Relaxed structures from a DFT study of the Σ17 (223)[1-10] symmetric tilt grain boundary in rock-salt ZrN

They can include metastable forms and reference structures, such as a clean host or a free molecule. Learned potentials proposed many of the starting structures, and made any amorphous part.

One form of the boundary (44 N and 44 Zr atoms), relaxed in r2SCAN:
88
Lattice="3.2427 0 0 0 13.37 0 0 0 25.4275" pbc="T T T"
N 1.621 12.631 0.34
Zr 0 5.868 0.417
N 0 9.843 0.91
Zr 1.621 3.148 0.992
Zr 0 0.38 1.474
N 1.621 7.029 1.489
Zr 1.621 11 2.019
N 0 4.325 2.079
N 1.621 1.537 2.521
Zr 0 8.286 2.502
N 0 12.125 3.02
Zr 1.621 5.474 3.353
N 1.621 9.439 3.661
Zr 0 2.669 3.779
N 0 6.81 4
Zr 1.621 13.27 4.215
Zr 0 10.63 4.981
Zr 1.621 7.814 5.238
N 1.621 2.026 5.302
N 0 12.598 5.64
N 1.621 5.913 6.124
Zr 0 1.129 6.525
N 0 8.711 6.462
Zr 1.621 3.945 6.783
Zr 0 6.585 7.548
N 1.621 0.125 7.764
Zr 1.621 9.354 7.985
N 0 2.754 8.102
Zr 0 12.159 8.411
N 1.621 5.44 8.744
N 0 8.222 9.243
Zr 1.621 1.601 9.261
Zr 0 4.315 9.744
N 1.621 11.01 9.684
N 0 0.344 10.275
Zr 1.621 7.066 10.29
Zr 0 9.833 10.771
N 1.621 3.158 10.853
Zr 1.621 12.553 11.346
N 0 5.946 11.424
Zr 0 1.99 11.991
N 1.621 8.678 11.957
Zr 1.621 4.695 12.486
N 0 11.377 12.52
N 1.621 0.739 13.053
Zr 0 7.502 13.131
N 0 3.527 13.624
Zr 1.621 10.222 13.706
N 1.621 6.341 14.203
Zr 0 12.99 14.188
Zr 1.621 2.37 14.733
N 0 9.045 14.793
Zr 0 5.084 15.216
N 1.621 11.833 15.235
N 0 1.245 15.734
Zr 1.621 7.896 16.066
N 1.621 3.931 16.375
Zr 0 10.701 16.492
N 0 6.56 16.713
Zr 1.621 0.1 16.929
Zr 0 2.74 17.694
Zr 1.621 5.556 17.952
N 1.621 11.344 18.015
N 0 0.772 18.353
N 1.621 7.457 18.838
N 0 4.659 19.176
Zr 0 12.241 19.239
Zr 1.621 9.425 19.497
Zr 0 6.785 20.262
N 1.621 13.245 20.478
Zr 1.621 4.016 20.699
N 0 10.616 20.816
Zr 0 1.211 21.124
N 1.621 7.93 21.457
N 0 5.148 21.956
Zr 1.621 11.769 21.975
N 1.621 2.36 22.398
Zr 0 9.055 22.458
Zr 1.621 6.305 23.003
N 0 13.026 22.988
Zr 0 3.537 23.485
N 1.621 10.212 23.567
Zr 1.621 0.817 24.06
N 0 7.424 24.138
N 1.621 4.692 24.671
Zr 0 11.38 24.705
N 0 1.993 25.234
Zr 1.621 8.675 25.2

One form of the boundary (88 N and 88 Zr atoms), relaxed in r2SCAN:
176
Lattice="6.4854 0 0 0 13.37 0 0 0 25.5601" pbc="T T T"
Zr 3.25 5.906 0.301
Zr 6.478 5.906 0.301
N 4.864 12.64 0.324
N 1.621 12.66 0.329
Zr 1.621 3.165 0.918
Zr 4.864 3.19 0.894
N 3.247 9.873 0.86
N 6.481 9.873 0.86
N 1.621 7.064 1.418
N 4.864 7.11 1.392
Zr 3.244 0.419 1.457
Zr 6.484 0.419 1.457
N 0.006 4.308 2.026
N 3.236 4.308 2.026
Zr 1.621 11.029 1.972
Zr 4.864 11.02 2.002
N 1.621 1.586 2.51
N 4.864 1.603 2.546
Zr 3.244 8.317 2.465
Zr 6.485 8.317 2.465
N 0.01 12.143 2.996
N 3.233 12.143 2.996
Zr 4.864 5.49 3.127
Zr 1.621 5.568 3.074
N 1.621 9.431 3.646
N 4.864 9.421 3.673
Zr 3.298 2.709 3.854
Zr 6.43 2.709 3.854
N 3.273 6.775 3.986
N 6.455 6.775 3.986
Zr 4.864 13.236 4.214
Zr 1.621 13.29 4.195
N 4.864 4.161 4.647
Zr 0.006 10.592 4.984
Zr 3.237 10.592 4.984
Zr 1.621 7.739 5.222
Zr 4.864 7.797 5.157
N 4.864 1.794 5.33
N 1.621 2.039 5.334
N 0.01 12.561 5.619
N 3.232 12.561 5.619
N 1.621 5.898 6.211
N 0.003 8.655 6.433
N 3.24 8.655 6.433
Zr 0.011 1.068 6.56
Zr 3.232 1.068 6.56
Zr 4.864 3.876 6.738
Zr 1.621 3.921 6.87
Zr 0.021 6.597 7.607
Zr 3.221 6.597 7.607
N 1.621 0.076 7.79
N 4.864 0.065 7.79
Zr 4.864 9.309 7.94
Zr 1.621 9.333 7.954
N 3.25 2.712 8.126
N 6.478 2.712 8.126
Zr 0 12.099 8.433
Zr 3.243 12.099 8.433
N 4.864 5.416 8.667
N 1.621 5.407 8.787
N 0.005 8.208 9.235
N 3.238 8.208 9.235
Zr 1.621 1.553 9.311
Zr 4.864 1.555 9.279
Zr 3.257 4.289 9.731
Zr 6.471 4.289 9.731
N 1.621 10.982 9.698
N 4.864 10.982 9.697
N 3.245 0.313 10.304
N 6.483 0.313 10.304
Zr 4.864 7.041 10.29
Zr 1.621 7.052 10.319
Zr 3.245 9.805 10.78
Zr 6.483 9.805 10.78
N 1.621 3.14 10.881
N 4.864 3.143 10.893
N 3.246 5.884 11.409
N 6.482 5.884 11.409
Zr 1.621 12.536 11.399
Zr 4.864 12.55 11.4
N 1.621 8.653 11.938
Zr 0 1.942 12.023
Zr 3.243 1.942 12.023
N 4.864 8.655 11.963
Zr 1.621 4.672 12.511
Zr 4.864 4.706 12.534
N 3.247 11.365 12.535
N 6.481 11.365 12.535
N 1.621 0.73 13.104
N 4.864 0.71 13.109
Zr 0.007 7.464 13.081
Zr 3.235 7.464 13.081
N 0.004 3.497 13.64
N 3.238 3.497 13.64
Zr 1.621 10.18 13.674
Zr 4.864 10.205 13.698
N 1.621 6.26 14.172
N 4.864 6.306 14.198
Zr 0.001 12.951 14.237
Zr 3.241 12.951 14.237
Zr 4.864 2.341 14.752
Zr 1.621 2.35 14.782
N 3.249 9.062 14.806
N 6.479 9.062 14.806
Zr 0.001 5.053 15.245
Zr 3.242 5.053 15.245
N 1.621 11.767 15.326
N 4.864 11.784 15.29
N 3.253 1.227 15.776
N 6.475 1.227 15.776
Zr 4.864 7.802 15.854
Zr 1.621 7.88 15.907
N 4.864 3.94 16.426
N 1.621 3.949 16.453
Zr 0.055 10.661 16.634
Zr 3.188 10.661 16.634
N 0.031 6.595 16.766
N 3.212 6.595 16.766
Zr 1.621 0.134 16.994
Zr 4.864 0.08 16.975
N 1.621 9.209 17.427
Zr 3.249 2.778 17.764
Zr 6.48 2.778 17.764
Zr 1.621 5.573 17.937
Zr 4.864 5.631 18.002
N 4.864 11.331 18.114
N 1.621 11.576 18.11
N 3.253 0.809 18.399
N 6.475 0.809 18.399
N 4.864 7.472 18.991
N 3.246 4.715 19.213
N 6.482 4.715 19.213
Zr 3.253 12.302 19.34
Zr 6.475 12.302 19.34
Zr 1.621 9.494 19.518
Zr 4.864 9.449 19.65
Zr 3.264 6.773 20.387
Zr 6.464 6.773 20.387
N 1.621 13.305 20.57
N 4.864 13.294 20.57
Zr 4.864 4.037 20.734
Zr 1.621 4.061 20.72
N 0.007 10.658 20.906
N 3.236 10.658 20.906
Zr 0 1.271 21.213
Zr 3.242 1.271 21.213
N 1.621 7.954 21.447
N 4.864 7.963 21.567
N 3.248 5.162 22.015
N 6.481 5.162 22.015
Zr 1.621 11.815 22.059
Zr 4.864 11.817 22.091
N 1.621 2.388 22.477
N 4.864 2.388 22.478
Zr 0.014 9.081 22.511
Zr 3.229 9.081 22.511
Zr 1.621 6.329 23.07
Zr 4.864 6.318 23.099
N 0.002 13.057 23.084
N 3.24 13.057 23.084
Zr 0.003 3.565 23.56
Zr 3.24 3.565 23.56
N 1.621 10.227 23.673
N 4.864 10.23 23.661
Zr 1.621 0.82 24.18
Zr 4.864 0.834 24.179
N 0.003 7.486 24.189
N 3.239 7.486 24.189
N 1.621 4.715 24.743
N 4.864 4.717 24.718
Zr 0 11.428 24.803
Zr 3.242 11.428 24.803
N 0.004 2.006 25.315
N 3.238 2.006 25.315
Zr 1.621 8.664 25.314
Zr 4.864 8.698 25.291

One form of the boundary (44 N and 44 Zr atoms), relaxed in r2SCAN:
88
Lattice="3.2427 0 0 0 13.37 0 0 0 25.3191" pbc="T T T"
Zr 0.811 6.486 0.375
N 2.432 13.153 0.353
N 0.811 10.415 0.922
Zr 2.432 3.75 0.994
Zr 0.811 0.997 1.424
N 2.432 7.652 1.521
N 0.811 4.911 2.114
Zr 2.432 11.576 2.075
N 2.432 2.226 2.583
Zr 0.811 8.894 2.616
N 0.811 12.69 3.118
Zr 2.432 6.108 3.15
N 2.432 10.032 3.82
Zr 0.811 3.316 3.862
Zr 2.432 0.533 3.958
N 0.811 7.283 4.038
N 0.811 1.566 5.317
N 2.432 4.17 5.317
Zr 2.432 8.29 5.317
Zr 0.811 11.016 5.317
N 0.811 7.283 6.595
Zr 2.432 0.533 6.676
Zr 0.811 3.316 6.772
N 2.432 10.032 6.813
Zr 2.432 6.108 7.483
N 0.811 12.69 7.516
Zr 0.811 8.894 8.017
N 2.432 2.226 8.05
N 0.811 4.911 8.519
Zr 2.432 11.576 8.558
N 2.432 7.652 9.112
Zr 0.811 0.997 9.209
Zr 2.432 3.75 9.64
N 0.811 10.415 9.711
Zr 0.811 6.486 10.259
N 2.432 13.153 10.28
N 0.811 2.597 10.827
Zr 2.432 9.219 10.812
N 2.432 5.307 11.362
Zr 0.811 11.981 11.369
Zr 2.432 1.389 11.924
N 0.811 8.063 11.931
Zr 0.811 4.152 12.481
N 2.432 10.773 12.466
N 0.811 0.217 13.013
Zr 2.432 6.884 13.034
N 2.432 2.955 13.582
Zr 0.811 9.621 13.653
Zr 2.432 12.373 14.084
N 0.811 5.718 14.181
Zr 0.811 1.794 14.735
N 2.432 8.459 14.774
N 0.811 11.144 15.243
Zr 2.432 4.476 15.276
N 2.432 0.68 15.777
Zr 0.811 7.262 15.81
N 0.811 3.338 16.48
Zr 2.432 10.054 16.521
Zr 0.811 12.837 16.617
N 2.432 6.087 16.698
Zr 2.432 2.354 17.976
Zr 0.811 5.08 17.976
N 0.811 9.2 17.976
N 2.432 11.804 17.976
N 2.432 6.087 19.255
Zr 0.811 12.837 19.336
Zr 2.432 10.054 19.431
N 0.811 3.338 19.473
Zr 0.811 7.262 20.143
N 2.432 0.68 20.175
Zr 2.432 4.476 20.677
N 0.811 11.144 20.71
Zr 0.811 1.794 21.218
N 2.432 8.459 21.179
N 0.811 5.718 21.772
Zr 2.432 12.373 21.869
Zr 0.811 9.621 22.299
N 2.432 2.955 22.371
N 0.811 0.217 22.94
Zr 2.432 6.884 22.918
Zr 0.811 4.152 23.472
N 2.432 10.773 23.487
Zr 2.432 1.389 24.029
N 0.811 8.063 24.021
N 2.432 5.307 24.591
Zr 0.811 11.981 24.583
N 0.811 2.597 25.126
Zr 2.432 9.219 25.141

One form of the boundary (44 N and 44 Zr atoms), relaxed in r2SCAN:
88
Lattice="3.2427 0 0 0 13.37 0 0 0 25.2128" pbc="T T T"
N 1.621 12.601 0.368
Zr 0 5.865 0.457
N 0 9.806 0.915
Zr 1.621 3.141 1.062
Zr 0 0.363 1.496
N 1.621 7.024 1.532
Zr 1.621 10.973 2.021
N 0 4.311 2.164
N 1.621 1.502 2.546
Zr 0 8.251 2.504
N 0 12.102 3.033
Zr 1.621 5.35 3.588
N 1.621 9.437 3.67
Zr 0 2.635 3.833
N 0 6.848 4.142
Zr 1.621 13.245 4.213
Zr 0 10.643 4.978
N 0 4.436 5.166
Zr 1.621 7.944 5.197
N 1.621 1.962 5.303
N 0 12.584 5.65
N 0 8.759 6.443
Zr 0 1.092 6.53
Zr 1.621 3.943 6.599
Zr 0 6.713 7.583
N 1.621 0.124 7.746
Zr 1.621 9.409 7.94
N 0 2.802 7.985
Zr 0 12.161 8.384
N 1.621 5.42 8.471
Zr 1.621 1.619 9.226
N 0 8.27 9.18
Zr 0 4.369 9.617
N 1.621 11.018 9.655
N 0 0.359 10.226
Zr 1.621 7.06 10.213
Zr 0 9.823 10.747
N 1.621 3.209 10.765
Zr 1.621 12.584 11.29
N 0 5.955 11.368
Zr 0 2.011 11.908
N 1.621 8.685 11.923
Zr 1.621 4.719 12.401
N 0 11.381 12.462
N 1.621 0.769 12.974
Zr 0 7.505 13.063
N 0 3.564 13.521
Zr 1.621 10.229 13.669
N 1.621 6.346 14.139
Zr 0 13.007 14.102
Zr 1.621 2.397 14.627
N 0 9.059 14.77
Zr 0 5.119 15.11
N 1.621 11.868 15.152
N 0 1.268 15.639
Zr 1.621 8.02 16.194
N 1.621 3.934 16.276
Zr 0 10.735 16.439
N 0 6.522 16.748
Zr 1.621 0.125 16.819
Zr 0 2.727 17.584
Zr 1.621 5.426 17.803
N 0 8.934 17.772
N 1.621 11.408 17.91
N 0 0.786 18.257
N 0 4.611 19.049
Zr 0 12.278 19.137
Zr 1.621 9.427 19.206
Zr 0 6.657 20.19
N 1.621 13.246 20.353
Zr 1.621 3.961 20.547
N 0 10.568 20.591
Zr 0 1.209 20.99
N 1.621 7.95 21.077
N 0 5.1 21.787
Zr 1.621 11.751 21.832
Zr 0 9.001 22.224
N 1.621 2.352 22.261
Zr 1.621 6.31 22.82
N 0 13.011 22.833
Zr 0 3.547 23.353
N 1.621 10.161 23.371
Zr 1.621 0.786 23.896
N 0 7.415 23.974
N 1.621 4.686 24.53
Zr 0 11.359 24.514
Zr 1.621 8.651 25.008
N 0 1.99 25.069

The cleaved cell (44 N and 44 Zr atoms, net moment 1.8 μB), relaxed in r2SCAN:
88
Lattice="3.2427 0 0 0 13.37 0 0 0 38.4275" pbc="T T F"
Zr 1.621 7.889 6.362
N 1.621 2.354 6.742
N 1.621 6.072 7.164
Zr 0 1.351 7.535
N 0 8.703 7.563
Zr 1.621 4.043 7.956
N 1.621 0.029 8.614
Zr 0 6.624 8.657
Zr 1.621 9.349 9.105
N 0 2.741 9.171
Zr 0 12.236 9.69
N 1.621 5.464 9.85
Zr 1.621 1.546 10.327
N 0 8.237 10.367
N 1.621 10.972 10.767
Zr 0 4.289 10.856
N 0 0.337 11.359
Zr 1.621 7.06 11.393
N 1.621 3.128 11.923
Zr 0 9.848 11.9
Zr 1.621 12.531 12.432
N 0 5.926 12.503
Zr 0 1.948 13.037
N 1.621 8.668 13.079
Zr 1.621 4.687 13.585
N 0 11.365 13.646
N 1.621 0.736 14.161
Zr 0 7.476 14.22
N 0 3.47 14.68
Zr 1.621 10.204 14.831
N 1.621 6.335 15.297
Zr 0 12.974 15.283
Zr 1.621 2.369 15.839
N 0 9.022 15.892
Zr 0 5.066 16.282
N 1.621 11.825 16.337
N 0 1.234 16.822
Zr 1.621 7.892 17.167
N 1.621 3.921 17.466
Zr 0 10.692 17.599
N 0 6.542 17.792
Zr 1.621 0.09 18.023
Zr 0 2.732 18.796
Zr 1.621 5.545 19.025
N 1.621 11.335 19.109
N 0 0.759 19.457
N 1.621 7.448 19.918
N 0 4.663 20.245
Zr 0 12.22 20.334
Zr 1.621 9.41 20.574
Zr 0 6.772 21.349
N 1.621 13.221 21.571
Zr 1.621 4.007 21.754
N 0 10.596 21.903
Zr 0 1.217 22.155
N 1.621 7.914 22.545
N 0 5.138 23.026
Zr 1.621 11.752 23.08
N 1.621 2.335 23.458
Zr 0 9.038 23.536
Zr 1.621 6.284 24.098
N 0 12.997 24.074
Zr 0 3.526 24.542
N 1.621 10.16 24.673
Zr 1.621 0.781 25.133
N 0 7.425 25.238
N 1.621 4.695 25.714
Zr 0 11.352 25.79
N 0 1.959 26.263
Zr 1.621 8.645 26.346
N 1.621 12.623 26.826
Zr 0 5.821 26.924
Zr 1.621 3.137 27.395
N 0 9.761 27.485
Zr 0 0.4 28.014
N 1.621 7.043 28.039
Zr 1.621 11.007 28.429
N 0 4.292 28.543
N 1.621 1.553 29.074
Zr 0 8.27 29.274
N 0 12.15 29.49
Zr 1.621 5.604 29.785
Zr 0 2.726 30.07
N 1.621 9.534 30.195
N 0 6.622 30.511
Zr 1.621 13.34 30.957
Zr 0 10.782 31.185
N 0 12.615 32.066
